Relaxed surfaces of Ni3Ge (Pm-3m)

Miller indices refer to the conventional cell with roughly a = 3.5 Å. A slab's termination, or an adsorbate's site, needn't be the most stable one. Unless it was free, the lattice is the bulk crystal's, which may come from another functional.

A (221) slab (9 Ge and 27 Ni atoms), relaxed in PBEsol with the first 16 atoms held:
36
Lattice="4.9849 0 0 2.4924 7.4773 0 0 0 23.967" pbc="T T F"
Ge 2.492 5.816 9.927
Ni 4.985 5.816 9.927
Ni 1.246 3.739 10.515
Ni 3.739 3.739 10.515
Ni 2.492 1.662 11.102
Ge 4.985 1.662 11.102
Ni 3.739 7.062 11.69
Ni 6.231 7.062 11.69
Ni 2.492 4.985 12.277
Ge 4.985 4.985 12.277
Ni 1.246 2.908 12.865
Ni 3.739 2.908 12.865
Ge 2.492 0.831 13.452
Ni 4.985 0.831 13.452
Ni 3.739 6.231 14.04
Ni 6.231 6.231 14.04
Ni 1.243 1.133 7.149
Ni 3.742 1.133 7.149
Ge 4.985 6.564 7.516
Ni 2.492 6.61 7.639
Ni 3.741 4.592 8.187
Ni 6.228 4.592 8.187
Ge 2.492 2.568 8.63
Ni 4.985 2.514 8.736
Ni 1.256 0.417 9.378
Ni 3.729 0.417 9.378
Ge 2.492 4.131 14.609
Ni 4.985 4.158 14.585
Ni 1.224 2.044 15.272
Ni 3.76 2.044 15.272
Ni 2.492 0.004 15.775
Ge 2.492 7.476 15.865
Ni 3.731 5.428 16.325
Ni 6.239 5.428 16.325
Ni 2.492 3.37 16.87
Ge 4.985 3.458 16.9
